Relaxed structures from a DFT study of an N vacancy near the interface of pseudomorphic Al0.25Ga0.75N on GaN(0001)

They can include metastable forms and reference structures, such as a clean host or a free molecule. Learned potentials proposed many of the starting structures, and made any amorphous part.

A periodic cell (Al20Ga140N159, charge +1), relaxed in HSE06:
319
Lattice="12.7344 0 0 0 11.0283 0 0 0 25.7721" pbc="T T T"
N -0.001 1.841 0.714
N 3.182 1.839 0.668
N 6.366 1.841 0.712
N 9.55 1.839 0.668
N 1.589 4.594 0.714
N 4.776 4.594 0.712
N 7.956 4.594 0.712
N 11.143 4.594 0.714
N -0.001 7.352 0.668
N 3.182 7.355 0.712
N 6.366 7.352 0.667
N 9.55 7.354 0.712
N 1.592 10.109 0.712
N 4.772 10.108 0.712
N 7.96 10.108 0.711
N 11.139 10.109 0.712
Ga 1.596 0.922 1.341
Ga 4.769 0.922 1.339
Ga 7.962 0.922 1.339
Ga 11.136 0.922 1.341
Ga 3.183 3.671 1.341
Ga 9.549 3.671 1.341
Ga 1.586 6.437 1.341
Ga 4.779 6.436 1.339
Ga 7.953 6.436 1.339
Ga 11.146 6.437 1.341
Ga 6.366 9.185 1.339
Ga 12.733 9.185 1.34
Ga 6.366 3.676 1.352
Ga 12.733 3.676 1.355
Ga 3.183 9.191 1.353
Ga 9.549 9.191 1.352
N 1.592 0.92 3.295
N 4.772 0.92 3.294
N 7.96 0.92 3.294
N 11.139 0.92 3.295
N 3.182 3.674 3.295
N 6.366 3.676 3.302
N 9.549 3.674 3.295
N 12.733 3.676 3.304
N 1.588 6.434 3.295
N 4.776 6.434 3.294
N 7.956 6.434 3.294
N 11.143 6.434 3.295
N 3.182 9.191 3.302
N 6.366 9.188 3.294
N 9.55 9.19 3.302
N 12.733 9.188 3.295
Ga 3.183 1.838 3.936
Ga 6.366 1.837 3.932
Ga 9.549 1.838 3.936
Ga 12.733 1.837 3.934
Ga 1.592 4.596 3.934
Ga 4.773 4.596 3.933
Ga 7.958 4.596 3.933
Ga 11.14 4.596 3.934
Ga -0.001 7.353 3.937
Ga 3.183 7.352 3.933
Ga 6.366 7.353 3.935
Ga 9.549 7.352 3.933
Ga 1.59 10.11 3.933
Ga 4.775 10.11 3.932
Ga 7.957 10.11 3.932
Ga 11.142 10.11 3.933
N -0.001 1.838 5.89
N 3.182 1.839 5.891
N 6.366 1.838 5.888
N 9.55 1.839 5.891
N 1.591 4.596 5.89
N 4.774 4.596 5.889
N 7.958 4.596 5.889
N 11.141 4.596 5.89
N -0.001 7.352 5.892
N 3.182 7.352 5.889
N 6.366 7.353 5.89
N 9.55 7.352 5.889
N 1.59 10.11 5.889
N 4.774 10.11 5.888
N 7.957 10.11 5.888
N 11.142 10.11 5.889
Ga 1.59 0.919 6.524
Ga 4.775 0.919 6.523
Ga 7.957 0.919 6.523
Ga 11.142 0.919 6.524
Ga 3.182 3.677 6.524
Ga 6.366 3.676 6.523
Ga 9.549 3.677 6.524
Ga 12.733 3.676 6.525
Ga 1.591 6.433 6.524
Ga 4.774 6.433 6.523
Ga 7.958 6.433 6.523
Ga 11.141 6.433 6.524
Ga 3.183 9.191 6.523
Ga 6.366 9.191 6.523
Ga 9.549 9.191 6.523
Ga 12.733 9.191 6.524
N 1.59 0.919 8.483
N 4.774 0.919 8.481
N 7.957 0.919 8.481
N 11.142 0.919 8.483
N 3.182 3.677 8.483
N 6.366 3.676 8.483
N 9.55 3.677 8.483
N 12.733 3.676 8.486
N 1.591 6.433 8.483
N 4.774 6.433 8.481
N 7.958 6.433 8.481
N 11.141 6.433 8.483
N 3.182 9.191 8.483
N 6.366 9.191 8.48
N 9.549 9.191 8.483
N 12.733 9.191 8.482
Ga -0.001 1.837 9.115
Ga 3.183 1.838 9.111
Ga 6.366 1.837 9.113
Ga 9.549 1.838 9.111
Ga 1.592 4.596 9.115
Ga 4.774 4.596 9.113
Ga 7.958 4.596 9.113
Ga 11.14 4.596 9.115
Ga -0.001 7.353 9.111
Ga 3.183 7.352 9.113
Ga 6.366 7.353 9.111
Ga 9.549 7.352 9.113
Ga 1.59 10.11 9.113
Ga 4.776 10.11 9.113
Ga 7.956 10.11 9.113
Ga 11.142 10.11 9.113
N -0.001 1.836 11.08
N 3.183 1.838 11.07
N 6.366 1.836 11.074
N 9.549 1.838 11.07
N 1.593 4.597 11.08
N 4.772 4.597 11.075
N 7.96 4.597 11.075
N 11.139 4.597 11.08
N -0.001 7.353 11.07
N 3.183 7.35 11.075
N 6.366 7.353 11.069
N 9.549 7.35 11.075
N 1.589 10.11 11.075
N 4.777 10.111 11.074
N 7.955 10.111 11.074
N 11.143 10.11 11.075
Ga 1.595 0.919 11.703
Ga 4.774 0.919 11.706
Ga 7.958 0.919 11.706
Ga 11.137 0.919 11.703
Ga -0.001 3.677 11.695
Ga 3.186 3.673 11.704
Ga 6.366 3.676 11.695
Ga 9.546 3.673 11.704
Ga 1.59 6.438 11.704
Ga 4.777 6.435 11.707
Ga 7.955 6.435 11.707
Ga 11.142 6.438 11.704
Ga -0.001 9.189 11.706
Ga 3.184 9.191 11.695
Ga 6.366 9.188 11.707
Ga 9.548 9.191 11.695
N 6.366 3.676 13.648
N 3.183 9.191 13.648
N 9.549 9.191 13.648
N 1.622 0.935 13.673
N 4.745 0.936 13.672
N 7.987 0.936 13.672
N 11.11 0.935 13.673
N 3.185 3.641 13.673
N 9.547 3.641 13.673
N 12.733 3.676 13.664
N 1.562 6.453 13.674
N 4.804 6.451 13.673
N 7.928 6.45 13.673
N 11.171 6.453 13.674
N -0.001 9.156 13.673
N 6.366 9.156 13.672
Ga -0.001 1.827 14.261
Al 3.186 1.837 14.268
Ga 6.366 1.839 14.283
Al 9.546 1.837 14.268
Ga 1.601 4.601 14.262
Ga 4.78 4.596 14.282
Ga 7.952 4.596 14.282
Ga 11.131 4.601 14.262
Al -0.001 7.355 14.268
Ga 3.187 7.357 14.282
Al 6.366 7.354 14.27
Ga 9.546 7.357 14.282
Ga 1.594 10.105 14.282
Ga 4.774 10.108 14.283
Ga 7.958 10.108 14.283
Ga 11.138 10.105 14.282
N 3.183 1.839 16.167
N 9.55 1.838 16.167
N 6.366 1.873 16.243
N 4.803 4.578 16.245
N 7.929 4.577 16.245
N -0.001 7.353 16.168
N 3.181 7.386 16.245
N 6.366 7.351 16.169
N 9.552 7.386 16.245
N 1.62 10.095 16.244
N 4.743 10.091 16.244
N 7.989 10.091 16.244
N 11.112 10.094 16.245
N -0.001 1.871 16.251
N 1.563 4.579 16.252
N 11.17 4.579 16.252
Al -0.001 3.676 16.68
Ga 1.608 0.92 16.841
Ga 4.771 0.92 16.843
Ga 7.962 0.92 16.843
Ga 11.124 0.92 16.841
Ga 3.192 3.662 16.841
Al 6.366 3.675 16.84
Ga 9.54 3.662 16.841
Ga 1.583 6.448 16.841
Ga 4.783 6.439 16.844
Ga 7.949 6.438 16.844
Ga 11.149 6.448 16.841
Ga -0.001 9.186 16.843
Al 3.183 9.191 16.84
Ga 6.366 9.182 16.844
Al 9.549 9.191 16.84
N 6.366 3.676 18.735
N 3.174 9.191 18.734
N 9.558 9.19 18.734
N 4.737 0.94 18.802
N 7.995 0.939 18.802
N 1.612 0.959 18.8
N 11.12 0.958 18.8
N 3.161 3.638 18.8
N 9.571 3.638 18.8
N 1.545 6.433 18.8
N 11.187 6.433 18.8
N 4.804 6.452 18.802
N 7.928 6.452 18.802
N -0.001 9.151 18.802
N 6.366 9.153 18.802
Ga -0.001 1.847 19.423
Al 3.184 1.837 19.412
Ga 6.366 1.843 19.41
Al 9.548 1.837 19.412
Ga 1.587 4.593 19.424
Ga 4.782 4.597 19.412
Ga 7.949 4.596 19.412
Ga 11.145 4.592 19.424
Al -0.001 7.353 19.413
Ga 3.185 7.36 19.412
Al 6.366 7.354 19.408
Ga 9.546 7.359 19.412
Ga 1.593 10.105 19.413
Ga 4.768 10.105 19.41
Ga 7.964 10.104 19.41
Ga 11.139 10.104 19.413
N 3.183 1.838 21.296
N 9.55 1.838 21.296
N -0.001 7.354 21.296
N 6.366 7.351 21.295
N -0.001 1.885 21.361
N 6.366 1.875 21.364
N 1.551 4.573 21.361
N 4.804 4.576 21.363
N 7.928 4.576 21.363
N 11.181 4.573 21.361
N 3.179 7.388 21.363
N 9.553 7.388 21.363
N 1.621 10.095 21.364
N 4.741 10.09 21.364
N 7.991 10.09 21.364
N 11.11 10.095 21.364
Ga 1.605 0.923 21.978
Ga 4.769 0.921 21.975
Ga 7.963 0.921 21.975
Ga 11.127 0.923 21.978
Ga 3.188 3.662 21.978
Al 6.366 3.675 21.974
Ga 9.544 3.662 21.978
Al 12.733 3.677 21.985
Ga 1.581 6.445 21.978
Ga 4.782 6.439 21.976
Ga 7.949 6.438 21.976
Ga 11.15 6.445 21.978
Al 3.183 9.191 21.975
Ga 6.366 9.181 21.974
Al 9.549 9.191 21.975
Ga 12.733 9.185 21.978
N 1.623 0.94 23.926
N 4.739 0.939 23.927
N 7.993 0.939 23.927
N 11.109 0.94 23.926
N 3.18 3.638 23.926
N 9.551 3.638 23.926
N 6.366 3.677 23.863
N 12.733 3.676 23.867
N 1.556 6.451 23.926
N 4.808 6.453 23.926
N 7.924 6.453 23.926
N 11.176 6.452 23.926
N 3.181 9.19 23.864
N 6.366 9.151 23.926
N 9.55 9.19 23.864
N 12.733 9.151 23.927
Al 3.183 1.838 24.545
Ga 6.366 1.844 24.535
Al 9.549 1.838 24.545
Ga 12.733 1.843 24.54
Ga 1.587 4.593 24.54
Ga 4.779 4.594 24.535
Ga 7.952 4.593 24.535
Ga 11.145 4.593 24.54
Al -0.001 7.352 24.545
Ga 3.183 7.358 24.536
Al 6.366 7.353 24.543
Ga 9.549 7.358 24.536
Ga 1.595 10.106 24.537
Ga 4.77 10.107 24.535
Ga 7.962 10.107 24.535
Ga 11.136 10.106 24.537

A periodic cell (Al20Ga140N159, net moment 1 μB), relaxed in HSE06:
319
Lattice="12.7344 0 0 0 11.0283 0 0 0 25.7721" pbc="T T T"
N 3.179 1.838 0.664
N 6.362 1.838 0.712
N 9.545 1.835 0.67
N 12.729 1.838 0.71
N 1.586 4.593 0.71
N 4.772 4.592 0.707
N 7.952 4.592 0.713
N 11.14 4.591 0.711
N 12.732 7.349 0.664
N 3.178 7.352 0.707
N 6.363 7.35 0.668
N 9.547 7.352 0.713
N 1.589 10.107 0.711
N 4.769 10.107 0.711
N 7.957 10.106 0.713
N 11.136 10.105 0.713
Ga 1.592 0.921 1.332
Ga 4.765 0.921 1.333
Ga 7.958 0.919 1.336
Ga 11.134 0.919 1.335
Ga 3.179 3.669 1.334
Ga 6.361 3.675 1.347
Ga 9.546 3.669 1.335
Ga 12.73 3.674 1.346
Ga 1.583 6.434 1.334
Ga 4.775 6.434 1.331
Ga 7.95 6.434 1.335
Ga 11.145 6.433 1.333
Ga 3.179 9.188 1.346
Ga 6.362 9.183 1.335
Ga 9.546 9.188 1.349
Ga 12.731 9.181 1.334
N 1.591 0.92 3.291
N 4.771 0.92 3.292
N 7.958 0.919 3.294
N 11.139 0.919 3.293
N 3.181 3.674 3.292
N 6.364 3.676 3.3
N 9.549 3.673 3.293
N 12.732 3.676 3.3
N 1.588 6.434 3.292
N 4.775 6.434 3.291
N 7.955 6.434 3.293
N 11.143 6.434 3.292
N 3.181 9.189 3.299
N 6.365 9.188 3.293
N 9.548 9.19 3.302
N 12.732 9.187 3.292
Ga 3.181 1.838 3.932
Ga 6.365 1.837 3.929
Ga 9.549 1.838 3.933
Ga 12.732 1.837 3.929
Ga 1.591 4.595 3.929
Ga 4.772 4.596 3.929
Ga 7.958 4.595 3.929
Ga 11.14 4.595 3.929
Ga 3.182 7.351 3.928
Ga 6.365 7.352 3.932
Ga 9.549 7.351 3.929
Ga 12.733 7.352 3.932
Ga 1.589 10.109 3.928
Ga 4.774 10.11 3.928
Ga 7.956 10.109 3.93
Ga 11.142 10.109 3.929
N 0 1.839 5.887
N 3.184 1.839 5.888
N 6.368 1.839 5.887
N 9.551 1.839 5.889
N 1.592 4.596 5.887
N 4.776 4.596 5.886
N 7.96 4.596 5.887
N 11.143 4.596 5.887
N 0 7.353 5.889
N 3.184 7.353 5.886
N 6.368 7.353 5.888
N 9.551 7.353 5.887
N 1.591 10.111 5.886
N 4.776 10.111 5.886
N 7.959 10.11 5.888
N 11.143 10.111 5.887
Ga 1.591 0.92 6.522
Ga 4.776 0.92 6.522
Ga 7.959 0.92 6.523
Ga 11.143 0.92 6.523
Ga 0 3.677 6.522
Ga 3.184 3.678 6.522
Ga 6.368 3.677 6.522
Ga 9.551 3.677 6.523
Ga 1.593 6.434 6.522
Ga 4.776 6.435 6.521
Ga 7.96 6.434 6.522
Ga 11.143 6.434 6.523
Ga 0 9.192 6.523
Ga 3.184 9.192 6.521
Ga 6.367 9.192 6.522
Ga 9.551 9.191 6.523
N 1.593 0.922 8.478
N 4.778 0.922 8.478
N 7.962 0.921 8.48
N 11.145 0.922 8.48
N 0.003 3.679 8.482
N 3.186 3.679 8.479
N 6.371 3.679 8.481
N 9.554 3.678 8.48
N 1.594 6.436 8.479
N 4.778 6.436 8.477
N 7.962 6.435 8.479
N 11.145 6.435 8.479
N 0.002 9.194 8.48
N 3.185 9.194 8.48
N 6.37 9.193 8.479
N 9.554 9.193 8.482
Ga 0.002 1.839 9.116
Ga 3.186 1.84 9.111
Ga 6.37 1.839 9.115
Ga 9.554 1.841 9.116
Ga 1.596 4.599 9.114
Ga 4.779 4.599 9.113
Ga 7.964 4.598 9.116
Ga 11.144 4.598 9.116
Ga 0.002 7.356 9.112
Ga 3.187 7.355 9.113
Ga 6.371 7.355 9.112
Ga 9.554 7.353 9.117
Ga 1.593 10.113 9.116
Ga 4.779 10.113 9.115
Ga 7.961 10.112 9.116
Ga 11.146 10.113 9.118
N 0.004 1.84 11.075
N 3.187 1.84 11.066
N 6.372 1.839 11.072
N 9.556 1.842 11.072
N 1.6 4.602 11.073
N 4.781 4.601 11.069
N 7.969 4.6 11.075
N 11.146 4.6 11.075
N 0.002 7.358 11.067
N 3.19 7.357 11.07
N 6.374 7.356 11.067
N 9.557 7.353 11.075
N 1.593 10.117 11.074
N 4.782 10.115 11.072
N 7.962 10.114 11.074
N 11.149 10.116 11.077
Ga 1.596 0.926 11.714
Ga 4.778 0.924 11.71
Ga 7.965 0.923 11.712
Ga 11.146 0.925 11.716
Ga 0.006 3.681 11.698
Ga 3.193 3.676 11.703
Ga 6.374 3.68 11.698
Ga 9.558 3.678 11.715
Ga 1.595 6.444 11.704
Ga 4.783 6.44 11.708
Ga 7.963 6.438 11.712
Ga 11.15 6.437 11.714
Ga 0.004 9.193 11.713
Ga 3.187 9.197 11.699
Ga 6.372 9.192 11.711
Ga 9.555 9.193 11.702
N 6.377 3.68 13.645
N 3.186 9.203 13.648
N 1.621 0.946 13.679
N 4.75 0.942 13.671
N 7.995 0.939 13.673
N 11.122 0.944 13.682
N 3.199 3.644 13.661
N 9.564 3.647 13.68
N 0.012 3.684 13.651
N 11.181 6.449 13.678
N 1.57 6.466 13.662
N 4.812 6.458 13.668
N 7.937 6.455 13.673
N 0.005 9.162 13.674
N 6.372 9.16 13.672
N 9.557 9.191 13.651
Al 3.188 1.843 14.274
Ga 6.372 1.844 14.289
Al 9.555 1.841 14.278
Ga 0.005 1.854 14.299
Ga 1.613 4.61 14.258
Ga 4.789 4.601 14.283
Ga 7.965 4.599 14.289
Ga 11.158 4.595 14.297
Al 0.006 7.358 14.275
Ga 3.193 7.366 14.284
Al 6.375 7.357 14.274
Ga 9.56 7.354 14.295
Ga 1.596 10.118 14.295
Ga 4.779 10.115 14.289
Ga 7.966 10.11 14.291
Ga 11.146 10.112 14.292
N 3.182 1.844 16.169
N 9.549 1.837 16.169
N 6.369 1.876 16.245
N 1.605 4.607 16.208
N 4.822 4.588 16.237
N 7.94 4.579 16.243
N 0.003 7.356 16.17
N 3.196 7.407 16.239
N 6.377 7.356 16.169
N 4.749 10.1 16.245
N 7.995 10.088 16.247
N 11.115 10.096 16.246
N 0 1.908 16.28
N 11.202 4.566 16.277
N 9.566 7.378 16.253
N 1.618 10.11 16.254
Al 0.067 3.72 16.824
Ga 3.207 3.674 16.841
Al 6.375 3.68 16.845
Ga 4.789 6.447 16.846
Ga 1.6 6.462 16.842
Al 3.184 9.208 16.848
Ga 6.368 9.184 16.85
Al 9.556 9.183 16.85
Ga 1.594 0.943 16.869
Ga 4.767 0.93 16.85
Ga 7.964 0.92 16.852
Ga 11.127 0.925 16.857
Ga 9.553 3.66 16.855
Ga 7.958 6.436 16.851
Ga 11.165 6.429 16.869
Ga -0.001 9.186 16.854
N 6.359 3.675 18.735
N 3.168 9.223 18.739
N 9.547 9.15 18.741
N 4.719 0.943 18.805
N 7.968 0.92 18.808
N 11.06 0.894 18.802
N 1.554 1 18.823
N 3.206 3.643 18.791
N 9.508 3.615 18.801
N 7.924 6.443 18.807
N 11.201 6.364 18.823
N 1.579 6.49 18.791
N 4.808 6.463 18.802
N 12.722 9.141 18.808
N 6.357 9.152 18.806
Ga 1.552 4.586 19.3
Ga 6.349 1.844 19.409
Al 9.524 1.819 19.411
Al 3.156 1.853 19.408
Ga 12.609 1.926 19.433
Ga 11.177 4.441 19.427
Ga 4.782 4.602 19.409
Ga 7.939 4.586 19.413
Al 0.003 7.332 19.409
Ga 9.564 7.313 19.414
Ga 3.189 7.383 19.409
Al 6.368 7.353 19.409
Ga 1.568 10.132 19.411
Ga 4.761 10.115 19.411
Ga 7.963 10.087 19.411
Ga 11.122 10.079 19.416
N 3.172 1.836 21.296
N 9.537 1.829 21.301
N 1.534 4.565 21.308
N 6.364 7.349 21.299
N 12.727 7.348 21.297
N 6.356 1.872 21.367
N 12.719 1.865 21.392
N 4.798 4.577 21.366
N 7.917 4.571 21.371
N 11.164 4.566 21.387
N 3.179 7.389 21.366
N 9.547 7.378 21.369
N 1.614 10.09 21.366
N 4.736 10.09 21.369
N 7.985 10.082 21.369
N 11.101 10.081 21.373
Ga 3.163 3.67 21.948
Ga 1.577 6.423 21.948
Ga 1.589 0.921 21.969
Ga 4.756 0.923 21.97
Ga 7.953 0.915 21.972
Ga 11.117 0.912 21.98
Al 6.355 3.672 21.973
Ga 9.537 3.656 21.978
Al 12.727 3.67 21.972
Ga 4.777 6.437 21.97
Ga 7.946 6.431 21.974
Ga 11.146 6.429 21.969
Al 3.175 9.19 21.97
Ga 6.359 9.178 21.972
Al 9.543 9.179 21.973
Ga 12.728 9.175 21.972
N 1.62 0.935 23.928
N 4.733 0.937 23.927
N 7.984 0.934 23.929
N 11.098 0.933 23.935
N 3.173 3.637 23.913
N 9.542 3.631 23.933
N 6.359 3.673 23.866
N 12.732 3.674 23.866
N 1.553 6.445 23.913
N 7.918 6.449 23.93
N 11.172 6.449 23.928
N 4.804 6.451 23.927
N 6.36 9.148 23.929
N 12.729 9.146 23.928
N 3.176 9.188 23.864
N 9.543 9.184 23.867
Al 3.176 1.839 24.534
Ga 6.359 1.84 24.53
Al 9.542 1.833 24.544
Ga 12.728 1.84 24.527
Ga 1.582 4.591 24.528
Ga 4.77 4.59 24.524
Ga 7.947 4.589 24.532
Ga 11.142 4.589 24.528
Al 6.361 7.349 24.54
Al 12.731 7.346 24.534
Ga 3.176 7.353 24.523
Ga 9.546 7.352 24.531
Ga 1.59 10.105 24.53
Ga 4.763 10.105 24.529
Ga 7.957 10.102 24.531
Ga 11.132 10.1 24.532

A periodic cell (Al20Ga140N159, charge -1), relaxed in HSE06:
319
Lattice="12.7344 0 0 0 11.0283 0 0 0 25.7721" pbc="T T T"
N 3.174 1.838 0.662
N 6.356 1.835 0.714
N 9.537 1.831 0.678
N 12.723 1.835 0.71
N 1.581 4.59 0.708
N 4.764 4.589 0.704
N 7.944 4.59 0.718
N 11.133 4.588 0.711
N 3.172 7.349 0.703
N 6.356 7.348 0.669
N 9.54 7.349 0.717
N 12.729 7.345 0.663
N 1.584 10.102 0.713
N 4.763 10.104 0.711
N 7.95 10.102 0.715
N 11.131 10.099 0.717
Ga 1.587 0.919 1.325
Ga 4.758 0.919 1.328
Ga 7.951 0.916 1.335
Ga 11.129 0.915 1.33
Ga 3.173 3.668 1.328
Ga 6.353 3.672 1.343
Ga 9.54 3.667 1.331
Ga 12.724 3.671 1.338
Ga 1.579 6.43 1.328
Ga 4.768 6.431 1.325
Ga 7.944 6.432 1.333
Ga 11.14 6.43 1.327
Ga 3.174 9.184 1.34
Ga 6.356 9.181 1.331
Ga 9.541 9.184 1.347
Ga 12.727 9.177 1.33
N 1.589 0.919 3.288
N 4.768 0.919 3.29
N 7.955 0.918 3.295
N 11.136 0.918 3.292
N 3.179 3.673 3.29
N 6.361 3.675 3.3
N 9.546 3.672 3.293
N 12.73 3.675 3.297
N 1.586 6.433 3.29
N 4.772 6.432 3.288
N 7.952 6.433 3.294
N 11.14 6.433 3.29
N 3.179 9.188 3.297
N 6.362 9.187 3.292
N 9.545 9.188 3.303
N 12.73 9.185 3.291
Ga 3.179 1.837 3.928
Ga 6.362 1.836 3.927
Ga 9.547 1.836 3.93
Ga 12.73 1.836 3.924
Ga 1.588 4.594 3.924
Ga 4.769 4.595 3.925
Ga 7.955 4.594 3.926
Ga 11.138 4.594 3.925
Ga 3.179 7.35 3.924
Ga 9.547 7.349 3.927
Ga 6.362 7.351 3.929
Ga 12.73 7.351 3.929
Ga 1.587 10.109 3.923
Ga 4.771 10.108 3.925
Ga 7.953 10.108 3.929
Ga 11.14 10.108 3.927
N 0 1.839 5.883
N 3.184 1.84 5.885
N 6.369 1.839 5.885
N 9.552 1.84 5.887
N 1.593 4.597 5.883
N 4.777 4.597 5.884
N 7.961 4.597 5.885
N 11.143 4.597 5.883
N 0.001 7.354 5.886
N 3.185 7.354 5.883
N 6.369 7.354 5.886
N 9.552 7.354 5.885
N 1.592 10.111 5.882
N 4.777 10.111 5.883
N 7.96 10.111 5.887
N 11.143 10.111 5.885
Ga 1.592 0.921 6.519
Ga 4.777 0.921 6.52
Ga 7.961 0.921 6.523
Ga 11.144 0.921 6.522
Ga 0.001 3.678 6.52
Ga 3.185 3.679 6.519
Ga 6.37 3.678 6.52
Ga 9.553 3.678 6.522
Ga 1.593 6.436 6.52
Ga 4.777 6.436 6.519
Ga 7.961 6.435 6.522
Ga 11.143 6.435 6.521
Ga 0.001 9.194 6.521
Ga 3.184 9.194 6.519
Ga 6.368 9.193 6.522
Ga 9.553 9.192 6.523
N 1.596 0.924 8.473
N 4.783 0.924 8.475
N 7.967 0.924 8.479
N 11.148 0.924 8.478
N 0.006 3.681 8.477
N 3.191 3.681 8.474
N 6.377 3.681 8.477
N 9.558 3.68 8.477
N 1.598 6.44 8.475
N 4.783 6.44 8.473
N 7.967 6.438 8.477
N 11.148 6.438 8.475
N 0.005 9.198 8.476
N 3.189 9.199 8.476
N 6.374 9.196 8.477
N 9.558 9.195 8.482
Ga 0.006 1.842 9.116
Ga 3.189 1.841 9.11
Ga 6.375 1.842 9.117
Ga 9.559 1.844 9.12
Ga 1.6 4.602 9.113
Ga 4.784 4.602 9.11
Ga 7.97 4.601 9.119
Ga 11.149 4.601 9.116
Ga 0.004 7.359 9.111
Ga 3.192 7.359 9.111
Ga 6.376 7.358 9.114
Ga 9.559 7.356 9.12
Ga 1.596 10.117 9.117
Ga 4.784 10.116 9.116
Ga 7.966 10.115 9.12
Ga 11.15 10.117 9.122
N 0.01 1.844 11.069
N 3.193 1.84 11.059
N 6.38 1.842 11.071
N 9.564 1.847 11.074
N 1.609 4.607 11.066
N 4.792 4.607 11.062
N 7.979 4.604 11.074
N 11.153 4.604 11.069
N 0.006 7.364 11.061
N 3.2 7.365 11.062
N 6.383 7.361 11.065
N 9.565 7.356 11.075
N 1.598 10.122 11.072
N 4.79 10.119 11.07
N 7.97 10.117 11.075
N 11.155 10.122 11.078
Ga 1.6 0.932 11.721
Ga 4.784 0.929 11.714
Ga 7.973 0.927 11.719
Ga 11.156 0.932 11.727
Ga 0.013 3.685 11.7
Ga 3.205 3.678 11.695
Ga 6.384 3.684 11.701
Ga 9.57 3.683 11.725
Ga 4.79 6.445 11.708
Ga 7.972 6.442 11.718
Ga 11.158 6.438 11.721
Ga 1.602 6.454 11.697
Ga 0.01 9.198 11.719
Ga 3.193 9.204 11.703
Ga 6.379 9.196 11.716
Ga 9.563 9.196 11.71
N 3.221 3.644 13.64
N 0.027 3.693 13.639
N 6.392 3.684 13.643
N 1.579 6.486 13.642
N 3.193 9.215 13.646
N 4.759 0.947 13.67
N 8.005 0.943 13.675
N 1.626 0.956 13.679
N 11.135 0.953 13.687
N 9.581 3.652 13.684
N 11.192 6.45 13.679
N 4.822 6.465 13.662
N 7.948 6.46 13.674
N 0.012 9.169 13.675
N 6.38 9.166 13.673
N 9.567 9.194 13.655
Ga 1.636 4.624 14.232
Al 3.195 1.85 14.278
Ga 6.381 1.849 14.296
Al 9.566 1.846 14.289
Ga 0.016 1.876 14.329
Ga 4.801 4.606 14.282
Ga 7.981 4.602 14.298
Ga 11.184 4.595 14.326
Al 0.015 7.363 14.28
Ga 3.201 7.376 14.285
Al 6.385 7.361 14.279
Ga 9.575 7.354 14.308
Ga 1.601 10.13 14.307
Ga 4.786 10.122 14.296
Ga 7.976 10.113 14.3
Ga 11.155 10.12 14.303
N 1.665 4.643 16.14
N 3.185 1.848 16.167
N 9.555 1.839 16.174
N 6.376 1.879 16.247
N 4.846 4.597 16.228
N 7.956 4.581 16.244
N 0.009 7.36 16.169
N 3.214 7.429 16.233
N 6.389 7.361 16.169
N 4.757 10.109 16.247
N 11.121 10.1 16.25
N 0.007 1.94 16.298
N 11.235 4.559 16.293
N 9.581 7.373 16.261
N 1.619 10.124 16.262
N 8.004 10.089 16.253
Ga 3.224 3.687 16.834
Ga 1.618 6.473 16.837
Ga 4.797 6.454 16.847
Ga 4.766 0.939 16.857
Ga 7.972 0.923 16.861
Ga 11.141 0.937 16.874
Ga 1.584 0.966 16.895
Al 6.389 3.685 16.851
Ga 9.576 3.664 16.871
Al 0.161 3.776 16.911
Ga 7.969 6.437 16.86
Ga 11.183 6.41 16.897
Ga 0.004 9.186 16.864
Al 3.187 9.223 16.855
Ga 6.373 9.188 16.856
Al 9.566 9.179 16.86
N 6.352 3.675 18.738
N 9.539 9.123 18.749
N 3.163 9.241 18.744
N 4.707 0.946 18.81
N 7.949 0.907 18.815
N 11.021 0.853 18.807
N 1.514 1.027 18.845
N 3.236 3.644 18.779
N 9.46 3.599 18.804
N 11.208 6.316 18.846
N 7.92 6.439 18.813
N 1.598 6.522 18.78
N 4.811 6.47 18.801
N 12.716 9.133 18.816
N 6.351 9.15 18.81
Ga 1.491 4.555 19.146
Ga 6.336 1.846 19.408
Al 9.508 1.808 19.414
Al 3.134 1.865 19.404
Ga 4.774 4.604 19.406
Ga 7.928 4.581 19.417
Al 0.005 7.311 19.406
Ga 9.578 7.28 19.418
Ga 3.186 7.393 19.405
Al 6.367 7.352 19.411
Ga 4.755 10.121 19.413
Ga 7.962 10.075 19.413
Ga 11.112 10.062 19.419
Ga 1.55 10.153 19.412
Ga 12.5 1.996 19.475
Ga 11.188 4.305 19.471
N 3.16 1.831 21.298
N 9.524 1.821 21.312
N 1.504 4.549 21.262
N 6.356 7.346 21.303
N 12.717 7.341 21.3
N 12.704 1.836 21.443
N 6.345 1.869 21.372
N 4.785 4.575 21.368
N 7.899 4.566 21.381
N 11.132 4.567 21.438
N 3.172 7.384 21.367
N 9.536 7.371 21.377
N 1.607 10.082 21.371
N 4.729 10.087 21.374
N 7.976 10.076 21.375
N 11.09 10.067 21.383
Ga 3.13 3.675 21.917
Ga 1.566 6.395 21.916
Ga 1.577 0.912 21.969
Ga 4.742 0.924 21.966
Ga 7.941 0.91 21.971
Ga 11.104 0.897 21.991
Al 6.338 3.67 21.972
Ga 9.518 3.651 21.989
Al 12.71 3.659 21.962
Ga 4.766 6.433 21.965
Ga 7.937 6.424 21.974
Ga 11.136 6.421 21.97
Al 3.164 9.183 21.966
Ga 6.35 9.174 21.971
Al 9.534 9.169 21.974
Ga 12.722 9.166 21.968
N 1.616 0.928 23.938
N 4.724 0.933 23.929
N 7.973 0.928 23.935
N 3.16 3.634 23.901
N 9.526 3.622 23.95
N 6.347 3.668 23.87
N 12.724 3.67 23.872
N 1.545 6.437 23.901
N 4.797 6.447 23.928
N 7.909 6.444 23.936
N 11.163 6.449 23.939
N 6.351 9.143 23.933
N 12.722 9.142 23.932
N 3.169 9.183 23.865
N 9.533 9.178 23.873
N 11.083 0.923 23.951
Al 3.167 1.838 24.526
Ga 6.349 1.835 24.527
Al 9.53 1.826 24.548
Ga 12.72 1.834 24.517
Ga 1.573 4.586 24.518
Ga 4.755 4.584 24.513
Ga 7.934 4.585 24.532
Ga 11.133 4.584 24.519
Ga 3.164 7.346 24.511
Al 6.352 7.345 24.537
Ga 9.539 7.346 24.53
Al 12.727 7.34 24.526
Ga 1.583 10.1 24.526
Ga 4.754 10.101 24.524
Ga 7.948 10.097 24.529
Ga 11.124 10.092 24.532
